Relaxed point defects in Cs2VTaN4 (I-4)

Each is one defect in a periodic cell, named by the atoms that it adds and removes. Nearby atoms may have rearranged, and its site needn't be the most stable one. Unless it was free, the lattice is the bulk crystal's, which may come from another functional.

Ta in place of one N atom (Cs12N23Ta7V6, charge +6), loosely relaxed in r2SCAN+rVV10:
48
Lattice="-3.0248 -9.0745 4.2795 -9.0745 3.0248 4.2795 -9.0745 -3.0248 -4.2795" pbc="T T T"
N -9.66 -3.904 -3.166
Ta -9.306 -5.789 -2.15
Cs -12.713 -3.335 -1.373
N -7.694 -5.83 -1.077
N -10.764 -5.989 -0.972
V -6.209 -5.944 -0.024
V -11.941 -0.058 -0.043
V -12.197 -6.155 0.111
Cs -9.07 -3.038 0.127
Cs -15.498 -3.176 0.388
N -12.069 -7.777 0.985
N -6.215 -7.503 1.043
N -6.183 -4.51 1.028
N -12.014 -1.47 0.985
N -5.967 -1.311 1.118
N -12.224 -4.737 1.23
Ta -11.867 -9.386 1.885
Cs -9.163 -6.035 2.042
Cs -3.108 -5.826 2.016
N -13.671 -10.2 2.099
Cs -14.956 -0.007 2.142
Cs -8.955 -0.026 2.12
Ta -12.176 -3.047 2.207
Ta -6.131 -2.95 2.182
Cs -15.003 -6.064 2.294
N -10.291 -9.255 3.082
N -16.351 -9.056 3.19
N -4.153 -8.45 3.218
N -13.805 -2.905 3.223
N -7.719 -2.863 3.286
N -19.377 -9.463 3.418
N -4.604 -3.091 3.367
N -10.639 -3.044 3.359
N -6.741 -8.991 3.902
Cs -18.043 -5.85 4.055
Cs -6.258 -5.643 4.086
V -20.797 -8.921 4.164
Cs -11.872 -6.007 4.248
Cs -12.136 -0.083 4.22
V -8.869 -9.056 4.268
V -9.163 -2.901 4.365
Ta -5.057 -8.544 5.01
N -9.005 -7.523 5.131
N -14.798 -7.616 5.272
N -9.26 -1.297 5.282
N -9.082 -4.371 5.475
Ta -14.893 -5.967 6.37
Ta -8.898 -6.049 6.385

Ta in place of one N atom (Cs12N23Ta7V6, charge -2), loosely relaxed in r2SCAN+rVV10:
48
Lattice="-3.0248 -9.0745 4.2795 -9.0745 3.0248 4.2795 -9.0745 -3.0248 -4.2795" pbc="T T T"
N -9.328 -4.723 -3.015
Cs -12.507 -3.235 -2.073
Ta -9.201 -6.242 -1.892
N -10.753 -6.496 -0.758
N -7.622 -6.073 -0.809
Cs -9.048 -3.009 -0.219
Cs -9.243 -9.245 0.133
V -12.227 -5.938 0.13
V -18.058 -0.385 0.069
Cs -15.339 -3.162 0.183
Ta -13.211 -10.573 0.801
N -11.926 -4.305 0.806
N -6.125 -1.468 0.914
N -11.842 -1.301 1.043
N -5.952 -4.574 1.068
N -12.57 -6.927 1.566
Cs -8.948 -0.022 2.035
Cs -9.158 -5.998 2.054
Ta -6.11 -2.967 2.108
Ta -12.07 -2.881 2.081
Cs -14.886 -0.03 2.069
Cs -3.12 -5.896 2.154
Ta -12.247 -8.645 2.321
Cs -15.305 -5.98 2.4
N -13.808 -9.962 2.612
N -7.607 -9.278 2.996
N -13.797 -2.892 2.99
N -10.489 -8.928 3.112
N -16.419 -8.989 3.211
N -7.718 -3.002 3.196
N -4.567 -2.877 3.26
N -19.479 -9.336 3.438
N -4.417 -8.987 3.355
N -10.68 -2.977 3.415
V -14.806 -9.101 4.036
V -9.019 -9.078 4.121
Cs -6.385 -5.672 4.204
Cs -11.983 0.05 4.231
V -9.132 -3.055 4.335
V -15.087 -2.98 4.263
Cs -11.985 -5.82 4.417
N -14.643 -7.518 5.113
N -8.89 -7.638 5.233
N -9.137 -4.558 5.327
N -14.907 -4.458 5.27
N -9.026 -1.696 5.475
Ta -14.973 -6.06 6.337
Ta -8.961 -6.132 6.457

Ta in place of one N atom (Cs12N23Ta7V6, charge +3, atomic moments summing to 0.7 μB), loosely relaxed in r2SCAN+rVV10:
48
Lattice="-3.0248 -9.0745 4.2795 -9.0745 3.0248 4.2795 -9.0745 -3.0248 -4.2795" pbc="T T T"
Ta -10.161 -2.215 -3.024
N -9.312 -4.003 -2.849
Cs -6.061 -3.006 -2.161
Ta -9.193 -5.914 -2.066
Cs -12.667 -3.235 -1.822
N -7.608 -6.054 -1.003
N -10.693 -6.091 -0.932
V -6.116 -6.03 0.024
V -12.199 -6.006 0.054
Cs -9.122 -3.235 0.267
Cs -15.351 -3.096 0.25
N -12.117 -1.385 1.043
N -5.968 -1.399 1.022
N -12.264 -7.448 1.125
N -6.167 -4.59 1.07
N -12.219 -4.541 1.062
Cs -8.932 -0.178 1.895
Cs -9.061 -6.171 2.117
Ta -6.107 -2.971 2.127
Cs -3.03 -5.936 2.151
Ta -12.163 -2.959 2.168
Ta -12.044 -8.924 2.256
Cs -15.119 -6.001 2.261
N -13.675 -9.842 2.827
N -7.534 -9.349 3.001
N -10.424 -9.028 3.23
N -13.749 -2.907 3.241
N -7.687 -2.852 3.234
N -16.492 -8.949 3.273
N -10.591 -3.001 3.286
N -4.558 -2.993 3.259
N -4.621 -8.544 3.661
V -9.04 2.461 3.861
Cs -6.15 -5.755 4.141
V -14.975 -9.132 4.18
V -8.898 -9.073 4.18
Cs -18.128 -6.072 4.246
Cs -11.948 -5.852 4.229
Cs -12.165 -0.034 4.225
V -9.119 -2.892 4.303
N -14.586 -7.619 5.139
N -8.721 -7.527 5.088
N -9.185 -1.293 5.215
N -15.099 -4.524 5.315
N -9.035 -4.356 5.371
Ta -8.911 -6.031 6.323
Ta -14.956 -6.08 6.385
N -10.543 -6.285 7.329

Ta in place of one N atom (Cs12N23Ta7V6, charge +1, atomic moments summing to 2.2 μB), loosely relaxed in r2SCAN+rVV10:
48
Lattice="-3.0248 -9.0745 4.2795 -9.0745 3.0248 4.2795 -9.0745 -3.0248 -4.2795" pbc="T T T"
Ta -10.113 -2.118 -2.983
N -9.282 -3.921 -2.793
Cs -6.131 -2.987 -2.197
Ta -9.188 -5.839 -2.128
Cs -12.644 -3.251 -1.846
N -10.693 -6.01 -0.986
N -7.616 -6.031 -1.037
V -12.18 -6.007 0.031
V -6.137 -6.039 0.021
Cs -9.144 -3.212 0.243
Cs -15.34 -3.106 0.223
N -12.122 -1.401 1.045
N -5.987 -1.416 1.027
N -12.183 -7.465 1.054
N -12.23 -4.557 1.094
N -6.206 -4.606 1.091
Cs -8.936 -0.181 1.888
Cs -9.062 -6.14 2.131
Ta -6.12 -2.983 2.137
Cs -3.033 -5.988 2.214
Ta -12.174 -2.969 2.174
Ta -12.029 -8.925 2.255
Cs -15.093 -6.014 2.261
N -13.722 -9.798 2.843
N -7.504 -9.374 3.024
N -10.373 -9.038 3.202
N -13.767 -2.908 3.244
N -16.511 -8.922 3.296
N -10.603 -3.011 3.292
N -4.566 -3.019 3.259
N -7.685 -2.861 3.259
N -4.611 -8.517 3.659
V -9.09 2.376 3.798
V -14.976 -9.127 4.189
V -8.876 -9.083 4.176
Cs -11.942 -5.882 4.235
Cs -6.14 -5.786 4.173
Cs -12.197 -0.062 4.226
Cs -18.092 -6.011 4.253
V -9.135 -2.886 4.322
N -8.698 -7.516 5.074
N -14.565 -7.62 5.163
N -9.207 -1.301 5.207
N -15.123 -4.537 5.298
N -9.076 -4.348 5.405
Ta -8.92 -6.044 6.333
Ta -14.91 -6.081 6.416
N -10.531 -6.396 7.309

Ta in place of one N atom (Cs12N23Ta7V6, charge +5, atomic moments summing to 0.8 μB), loosely relaxed in r2SCAN+rVV10:
48
Lattice="-3.0248 -9.0745 4.2795 -9.0745 3.0248 4.2795 -9.0745 -3.0248 -4.2795" pbc="T T T"
N -9.676 -3.95 -3.153
Ta -9.307 -5.793 -2.149
Cs -12.664 -3.358 -1.406
N -7.687 -5.821 -1.084
N -10.763 -6.001 -0.964
V -6.213 -5.947 -0.021
V -11.933 -0.063 -0.048
V -12.197 -6.161 0.116
Cs -9.06 -3.036 0.124
Cs -15.479 -3.144 0.363
N -12.059 -7.771 0.987
N -6.248 -7.492 1.033
N -6.183 -4.511 1.033
N -12.011 -1.48 0.982
N -5.96 -1.313 1.128
N -12.223 -4.743 1.238
Ta -11.861 -9.393 1.883
Cs -9.165 -6.046 2.045
Cs -3.109 -5.854 2.023
N -13.664 -10.167 2.146
Cs -14.948 0.01 2.128
Cs -8.948 -0.013 2.124
Ta -12.174 -3.05 2.208
Ta -6.129 -2.951 2.185
Cs -15.006 -6.051 2.286
N -10.278 -9.267 3.071
N -16.349 -9.052 3.194
N -4.169 -8.495 3.154
N -13.8 -2.911 3.226
N -7.717 -2.857 3.278
N -19.349 -9.39 3.446
N -10.642 -3.051 3.364
N -4.607 -3.101 3.376
N -6.807 -8.995 3.858
Cs -18.057 -5.87 4.058
Cs -6.272 -5.649 4.109
V -20.856 -8.942 4.177
Cs -12.134 -0.06 4.218
V -8.849 -9.056 4.273
Cs -11.87 -6.014 4.269
V -9.159 -2.901 4.365
Ta -5.035 -8.497 5.013
N -9.021 -7.525 5.143
N -14.793 -7.627 5.263
N -9.256 -1.294 5.274
N -9.07 -4.354 5.474
Ta -14.908 -5.964 6.374
Ta -8.901 -6.045 6.394

Ta in place of one N atom (Cs12N23Ta7V6, charge -1, atomic moments summing to 0.6 μB), loosely relaxed in r2SCAN+rVV10:
48
Lattice="-3.0248 -9.0745 4.2795 -9.0745 3.0248 4.2795 -9.0745 -3.0248 -4.2795" pbc="T T T"
N -9.298 -4.701 -3.046
Cs -12.494 -3.233 -2.105
Ta -9.195 -6.237 -1.93
N -7.601 -6.118 -0.863
N -10.737 -6.428 -0.781
Cs -9.076 -3.03 -0.146
Cs -9.194 -9.243 0.117
V -12.223 -5.927 0.113
Cs -15.305 -3.131 0.184
N -11.994 -4.275 0.752
Ta -13.189 -10.6 0.895
N -6.108 -1.46 0.931
N -6 -4.567 1.033
N -11.938 -1.257 1.132
N -12.501 -6.93 1.558
Cs -8.918 -0.031 2.037
Cs -9.174 -6.025 2.052
Ta -6.104 -2.974 2.101
Ta -12.093 -2.903 2.087
Cs -14.983 -0.061 2.123
Cs -3.102 -5.88 2.15
Ta -12.207 -8.648 2.33
Cs -15.285 -5.995 2.361
N -13.808 -9.847 2.712
N -7.587 -9.297 3.012
N -13.777 -2.95 3.047
N -10.453 -8.954 3.103
N -7.701 -2.984 3.195
N -16.46 -9.005 3.268
N -10.642 -3.041 3.345
N -4.563 -2.916 3.258
N -4.443 -8.93 3.396
V -14.874 -9.099 4.11
V -8.999 -9.084 4.129
Cs -6.359 -5.7 4.147
Cs -11.984 0.03 4.213
V -9.125 -3.064 4.308
V -15.108 -3.005 4.274
V -8.978 2.637 4.304
Cs -11.984 -5.791 4.44
N -14.638 -7.511 5.101
N -8.864 -7.626 5.214
N -9.084 -4.554 5.301
N -14.951 -4.451 5.319
N -9.089 -1.681 5.432
Ta -14.974 -6.065 6.354
Ta -8.957 -6.13 6.435
N -10.442 -6.292 7.634

V in place of one N atom (Cs12N23Ta6V7, charge +2, atomic moments summing to 1.8 μB), loosely relaxed in r2SCAN+rVV10:
48
Lattice="-3.0248 -9.0745 4.2795 -9.0745 3.0248 4.2795 -9.0745 -3.0248 -4.2795" pbc="T T T"
N -8.743 -4.043 -2.861
Cs -12.083 -3.021 -2.209
Ta -8.931 -5.881 -2.094
N -10.556 -5.888 -1.081
N -7.483 -6.18 -0.894
Cs -15.095 -3.029 -0.115
V -12.029 -5.977 -0.039
V -5.981 -6.094 0.106
Cs -9.103 -3.124 0.158
Cs -2.839 -3.122 0.236
N -11.987 -7.512 0.911
N -12.203 -1.464 0.978
N -6.074 -1.39 1.03
N -12.033 -4.613 1.102
N -6.001 -4.583 1.082
N -5.882 -7.525 1.176
V -10.924 -11.118 1.328
Cs -15.125 -5.997 2.026
Cs -9.218 -0.108 1.957
Ta -6.152 -9.169 2.141
Ta -12.176 -8.933 2.145
Ta -12.082 -2.991 2.147
Ta -6.027 -2.98 2.146
Cs -3.002 -6.076 2.219
Cs -9.106 -6.007 2.209
Cs -14.681 -0.26 2.434
N -10.513 -9.614 2.87
N -16.633 -9.241 3.003
N -13.743 -9.056 3.222
N -10.489 -2.87 3.231
N -4.432 -2.912 3.217
N -7.696 -8.965 3.289
N -13.617 -3.026 3.306
N -7.577 -3.004 3.291
N -19.653 -8.684 3.478
V -9.074 2.634 4.04
V -15.265 -9.097 4.175
V -9.219 -9.096 4.19
Cs -6.132 -6.013 4.241
Cs -18.011 -5.85 4.173
Cs -12.246 -5.926 4.228
V -9.049 -2.892 4.302
N -9.53 -7.554 5.14
N -15.416 -7.615 5.185
N -9.001 -1.321 5.227
N -9.121 -4.367 5.369
Ta -9.212 -6.008 6.35
N -13.688 -6.494 7.538

V in place of one N atom (Cs12N23Ta6V7, charge +4), loosely relaxed in r2SCAN+rVV10:
48
Lattice="-3.0248 -9.0745 4.2795 -9.0745 3.0248 4.2795 -9.0745 -3.0248 -4.2795" pbc="T T T"
V -7.913 -2.218 -3.062
N -8.706 -3.892 -2.796
Cs -12.118 -2.997 -2.194
Ta -8.939 -5.852 -2.075
N -10.555 -5.853 -1.075
N -7.475 -6.145 -0.92
Cs -15.043 -3.04 -0.076
V -12.041 -5.982 -0.024
V -5.986 -6.076 0.102
Cs -9.101 -3.126 0.218
Cs -2.857 -3.141 0.275
N -11.979 -7.541 0.934
N -12.176 -1.456 0.968
N -6.118 -1.388 1.001
N -12.055 -4.628 1.116
N -6.013 -4.576 1.097
N -5.946 -7.527 1.167
Cs -9.261 -0.124 1.938
Ta -12.192 -9.058 2.035
Cs -15.147 -5.988 2.027
Ta -6.158 -9.145 2.147
Cs -9.12 -6.023 2.216
Ta -12.078 -2.987 2.152
Ta -6.036 -2.974 2.154
Cs -14.622 -0.22 2.45
N -10.533 -9.772 2.719
N -16.618 -9.214 3.01
N -13.693 -9.059 3.202
N -10.48 -2.865 3.238
N -4.439 -2.909 3.227
N -7.731 -8.991 3.287
N -13.606 -3.01 3.325
N -7.591 -3.007 3.308
N -19.587 -8.616 3.676
V -9.042 2.499 3.965
V -15.225 -9.088 4.173
V -9.259 -9.121 4.161
Cs -12.284 -5.977 4.151
Cs -6.151 -5.997 4.219
Cs -18.001 -5.818 4.188
V -9.053 -2.87 4.312
N -15.325 -7.615 5.216
N -9.552 -7.549 5.174
N -8.998 -1.229 5.188
N -9.133 -4.357 5.4
Ta -9.19 -5.996 6.367
Cs -12.101 -3.068 6.446
N -13.649 -6.365 7.572

V in place of one N atom (Cs12N23Ta6V7, charge +3, atomic moments summing to 2.7 μB), loosely relaxed in r2SCAN+rVV10:
48
Lattice="-3.0248 -9.0745 4.2795 -9.0745 3.0248 4.2795 -9.0745 -3.0248 -4.2795" pbc="T T T"
V -7.843 -2.146 -2.968
N -8.817 -3.83 -2.832
Cs -12.054 -3.001 -2.205
Ta -8.948 -5.803 -2.146
N -10.541 -5.864 -1.1
N -7.47 -6.047 -0.984
Cs -15.059 -3.061 -0.12
V -12.011 -5.98 -0.033
V -5.998 -6.071 0.081
Cs -9.063 -3.193 0.203
Cs -2.833 -3.124 0.252
N -11.923 -7.514 0.95
N -12.18 -1.451 0.978
N -5.993 -7.535 1.118
N -12.026 -4.61 1.089
N -5.992 -4.592 1.103
N -6.093 -1.397 1.051
Cs -9.224 -0.198 1.903
Cs -15.138 -5.993 2.045
Ta -12.145 -8.963 2.14
Ta -12.071 -2.988 2.148
Cs -3.06 -6.058 2.223
Cs -9.117 -6.025 2.237
Ta -6.024 -2.995 2.174
Cs -14.631 -0.258 2.465
N -10.494 -9.738 2.803
N -16.68 -9.257 3.02
N -13.749 -9.014 3.178
N -10.477 -2.872 3.235
N -4.423 -2.94 3.24
N -7.671 -8.993 3.348
N -13.6 -3.027 3.323
N -7.572 -3.04 3.332
N -19.657 -8.525 3.681
V -9.012 2.452 3.899
Cs -18.037 -5.779 4.141
V -15.272 -9.091 4.162
V -9.217 -9.119 4.209
Cs -12.27 -5.929 4.188
Cs -6.155 -6.017 4.279
V -9.053 -2.892 4.324
N -15.451 -7.617 5.168
N -9.554 -7.557 5.171
N -8.993 -1.282 5.213
N -9.16 -4.382 5.409
Ta -15.245 -6.142 6.396
Ta -9.265 -6.005 6.41
N -13.618 -6.491 7.4

V in place of one N atom (Cs12N23Ta6V7, charge -1, atomic moments summing to 0.6 μB), loosely relaxed in r2SCAN+rVV10:
48
Lattice="-3.0248 -9.0745 4.2795 -9.0745 3.0248 4.2795 -9.0745 -3.0248 -4.2795" pbc="T T T"
V -8.496 -2.633 -3.243
Ta -9.104 -5.857 -2.25
Cs -12.095 -3.05 -2.02
Cs -5.747 -2.905 -2.002
N -7.448 -5.549 -1.293
N -10.601 -5.935 -1.031
Cs -9.191 -8.882 -0.189
V -6.184 -5.977 -0.098
Cs -2.981 -2.936 -0.014
V -12.019 -0.027 0.004
V -12.028 -6.113 0.061
Cs -15.118 -3.01 0.057
V -5.954 0.011 0.137
Cs -9.054 -3.17 0.236
N -6.651 -7.54 0.671
N -18.508 -1.449 0.713
N -11.926 -7.661 0.982
N -6.073 -4.658 1.135
N -12.156 -1.501 1.059
N -12.046 -4.694 1.181
N -5.904 -1.481 1.151
Ta -6.181 -8.914 1.946
Cs -3.075 -5.882 1.986
Cs -15.157 -6.062 2.127
Cs -9.021 -0.172 2.055
Ta -11.951 -9.166 2.22
Ta -12.114 -3.054 2.202
Ta -6.018 -3.074 2.23
Cs -9.001 -6.103 2.318
N -16.4 -9.072 3.094
N -13.535 -9.245 3.318
N -10.401 -9.161 3.319
N -13.675 -3.1 3.318
N -7.607 -3.022 3.32
N -10.544 -2.947 3.322
N -7.472 -8.96 3.421
N -4.469 -3.115 3.368
N -19.374 -8.89 3.78
Cs -12.104 -6.155 4.165
Cs -5.899 -6.113 4.407
V -9.079 -2.987 4.365
N -15.04 -7.609 5.315
N -9.149 -4.433 5.436
N -9.006 -1.488 5.362
N -9.211 -7.623 5.479
Ta -9.061 -6.009 6.57
N -13.602 -5.331 6.937
V -12.276 -6.221 7.834

V in place of one Cs atom (Cs11N24Ta6V7, charge +4), loosely relaxed in r2SCAN+rVV10:
48
Lattice="-3.0248 -9.0745 4.2795 -9.0745 3.0248 4.2795 -9.0745 -3.0248 -4.2795" pbc="T T T"
N -9.135 -4.399 -3.174
Ta -9.082 -6.026 -2.12
Cs -6.463 -3.012 -1.868
N -10.698 -6.327 -1.059
N -7.544 -6.016 -0.968
N -10.569 -0.87 -0.959
V -6.06 -6.054 0.032
V -12.046 -5.96 -0.025
V -12.028 -0.025 -0.011
Cs -9.059 -9.109 0.079
Cs -15.058 -2.933 0.095
V -10.734 -2.384 0.094
N -11.497 -4.05 0.502
N -11.998 -10.451 0.827
N -5.887 -4.569 1.033
N -6.088 -1.404 1.026
N -6.083 -7.486 1.092
N -12.271 -7.304 1.211
N -11.802 -1.501 1.221
Cs -3.173 -0.097 1.707
Cs -9.015 -5.895 2.008
Ta -12.127 -9.078 2.109
Ta -6.022 -2.978 2.125
Cs -15.189 -6.014 2.159
Cs -8.892 -0.085 2.208
Ta -12.055 -3.195 2.288
N -7.61 -9.231 3.149
N -10.553 -9.041 3.15
N -13.71 -3.238 3.165
N -7.582 -3.074 3.269
N -4.436 -2.832 3.277
N -16.523 -9.195 3.365
N -10.567 -3.173 3.408
V -9.069 -9.061 4.195
Cs -6.047 -5.994 4.152
Cs -12.104 -0.105 4.2
Cs -11.954 -6.127 4.417
V -8.98 -3.036 4.362
N -14.822 -7.589 5.075
N -8.974 -7.556 5.192
N -8.965 -1.492 5.257
N -8.942 -4.434 5.477
Ta -15.084 -6.086 6.361
Ta -9.011 -6.091 6.439
Cs -12.051 -3.041 6.431
N -10.629 -6.195 7.476
N -13.55 -6.037 7.505
V -12.08 -6.032 8.526

V in place of one Cs atom (Cs11N24Ta6V7, charge +2), loosely relaxed in r2SCAN+rVV10:
48
Lattice="-3.0248 -9.0745 4.2795 -9.0745 3.0248 4.2795 -9.0745 -3.0248 -4.2795" pbc="T T T"
V -8.977 -3.003 -4.213
N -8.974 -4.474 -3.167
Cs -12.089 -3.055 -2.012
N -10.566 -6.162 -0.929
Cs -15.673 -2.892 -0.49
Cs -8.834 -3.2 -0.012
Cs -9.044 -9.051 0.108
V -12.038 -6.121 0.104
V -5.934 0.009 0.051
Cs -2.981 -2.985 0.278
N -12.423 -1.486 0.809
N -11.934 -4.63 1.145
N -5.917 -1.477 1.078
N -11.985 -10.66 1.165
N -12.152 -7.558 1.206
N -6.025 -4.706 1.161
V -10.788 -0.629 1.348
Cs -15.141 -5.776 1.922
Ta -12.135 -2.982 2.076
Cs -9.006 -6.113 2.191
Cs -2.981 -6.104 2.222
Ta -18.084 -3.054 2.191
Ta -5.984 -3.058 2.189
Cs -15.024 -0.109 2.153
Ta -12.02 -9.137 2.303
N -10.422 -2.115 2.654
N -16.54 -8.545 2.937
N -10.371 -9.094 3.22
N -7.501 -9.13 3.283
N -16.484 -3.097 3.269
N -4.434 -3.052 3.338
N -7.604 -2.988 3.263
N -4.465 -8.947 3.42
N -13.496 -3.02 3.406
N -13.46 -9.36 3.726
V -9.182 -2.812 4.036
V -15.265 -8.971 4.112
Cs -12.174 -6.19 4.312
Cs -5.935 -6.102 4.288
V -15.044 -3.119 4.359
N -9.544 -4.397 4.891
N -8.937 -7.512 5.288
N -15.026 -4.685 5.28
N -9.06 -1.568 5.281
N -14.757 -8.024 5.696
Ta -9.146 -5.812 6.194
Ta -14.989 -6.167 6.515
N -10.562 -5.925 7.507

V in place of one Cs atom (Cs11N24Ta6V7, charge +3, atomic moments summing to 0.9 μB), loosely relaxed in r2SCAN+rVV10:
48
Lattice="-3.0248 -9.0745 4.2795 -9.0745 3.0248 4.2795 -9.0745 -3.0248 -4.2795" pbc="T T T"
N -9.149 -4.387 -3.153
Ta -9.083 -6.03 -2.122
Cs -6.466 -2.999 -1.86
N -10.687 -6.343 -1.049
N -7.531 -6.011 -0.985
N -10.619 -0.777 -1.001
V -12.05 -5.968 -0.027
V -10.81 -2.403 -0.036
V -12.043 -0.029 0.021
Cs -9.059 -9.096 0.073
Cs -15.061 -2.936 0.11
N -11.483 -4.087 0.546
N -11.985 -10.448 0.827
N -5.876 -4.565 1.008
N -6.077 -1.399 1.019
N -6.065 -7.48 1.07
N -12.27 -7.298 1.213
N -11.777 -1.512 1.218
Cs -3.192 -0.101 1.689
Cs -9.011 -5.856 1.962
Ta -12.128 -9.069 2.1
Ta -6.028 -2.979 2.115
Cs -15.165 -6.022 2.168
Cs -8.89 -0.131 2.186
Ta -12.005 -3.187 2.302
N -7.606 -9.204 3.146
N -13.706 -3.236 3.109
N -10.558 -9.035 3.162
N -4.482 -9.048 3.237
N -7.601 -3.094 3.235
N -4.439 -2.839 3.265
N -16.562 -9.226 3.43
N -10.603 -3.212 3.534
V -9.068 -9.047 4.199
Cs -6.058 -5.989 4.157
Cs -12.089 -0.129 4.186
V -15.109 -3.027 4.28
Cs -11.95 -6.151 4.421
V -8.98 -3.052 4.381
N -14.834 -7.586 5.1
N -8.976 -7.551 5.2
N -8.954 -1.491 5.251
N -8.869 -4.43 5.522
Ta -15.08 -6.068 6.36
Cs -12.057 -3.046 6.443
Ta -9.008 -6.093 6.463
N -10.639 -6.186 7.475
V -12.079 -6.03 8.534

V in place of one Cs atom (Cs11N24Ta6V7, charge +1, atomic moments summing to 2.6 μB), loosely relaxed in r2SCAN+rVV10:
48
Lattice="-3.0248 -9.0745 4.2795 -9.0745 3.0248 4.2795 -9.0745 -3.0248 -4.2795" pbc="T T T"
N -8.997 -4.485 -3.181
Cs -12.081 -3.043 -2.019
N -10.556 -6.145 -0.925
Cs -15.568 -2.932 -0.396
Cs -8.87 -3.133 -0.017
V -18.07 0.005 0.048
V -5.964 -0.003 0.042
Cs -9.046 -9.05 0.091
V -12.033 -6.098 0.098
Cs -2.981 -2.977 0.21
N -12.418 -1.486 0.81
N -12.042 -10.659 1.125
N -11.94 -4.626 1.148
N -5.943 -1.484 1.071
N -12.139 -7.547 1.17
N -6.001 -4.684 1.155
V -10.579 -0.627 1.511
Cs -15.117 -5.823 1.971
Ta -12.127 -2.955 2.064
Cs -9.032 -6.093 2.189
Ta -18.082 -3.054 2.196
Ta -5.982 -3.056 2.199
Cs -15.036 -0.087 2.157
Ta -12.055 -9.126 2.269
N -10.408 -2.272 2.79
N -16.515 -8.561 2.918
N -10.402 -9.109 3.22
N -7.516 -9.109 3.296
N -4.44 -9.014 3.341
N -16.485 -3.052 3.269
N -7.564 -3.037 3.315
N -4.417 -3.028 3.32
N -13.507 -3.025 3.388
N -13.542 -9.236 3.582
V -15.267 -8.993 4.108
V -9.142 -2.866 4.108
Cs -12.163 -6.216 4.344
Cs -5.954 -6.096 4.272
V -15.041 -3.089 4.347
N -9.531 -4.441 4.94
N -8.96 -7.545 5.313
N -15.057 -4.632 5.284
N -9.02 -1.604 5.351
N -14.915 -7.88 5.504
Ta -9.135 -5.858 6.229
Ta -15.03 -6.149 6.47
Cs -12.057 -3.064 6.465
N -10.534 -5.95 7.553
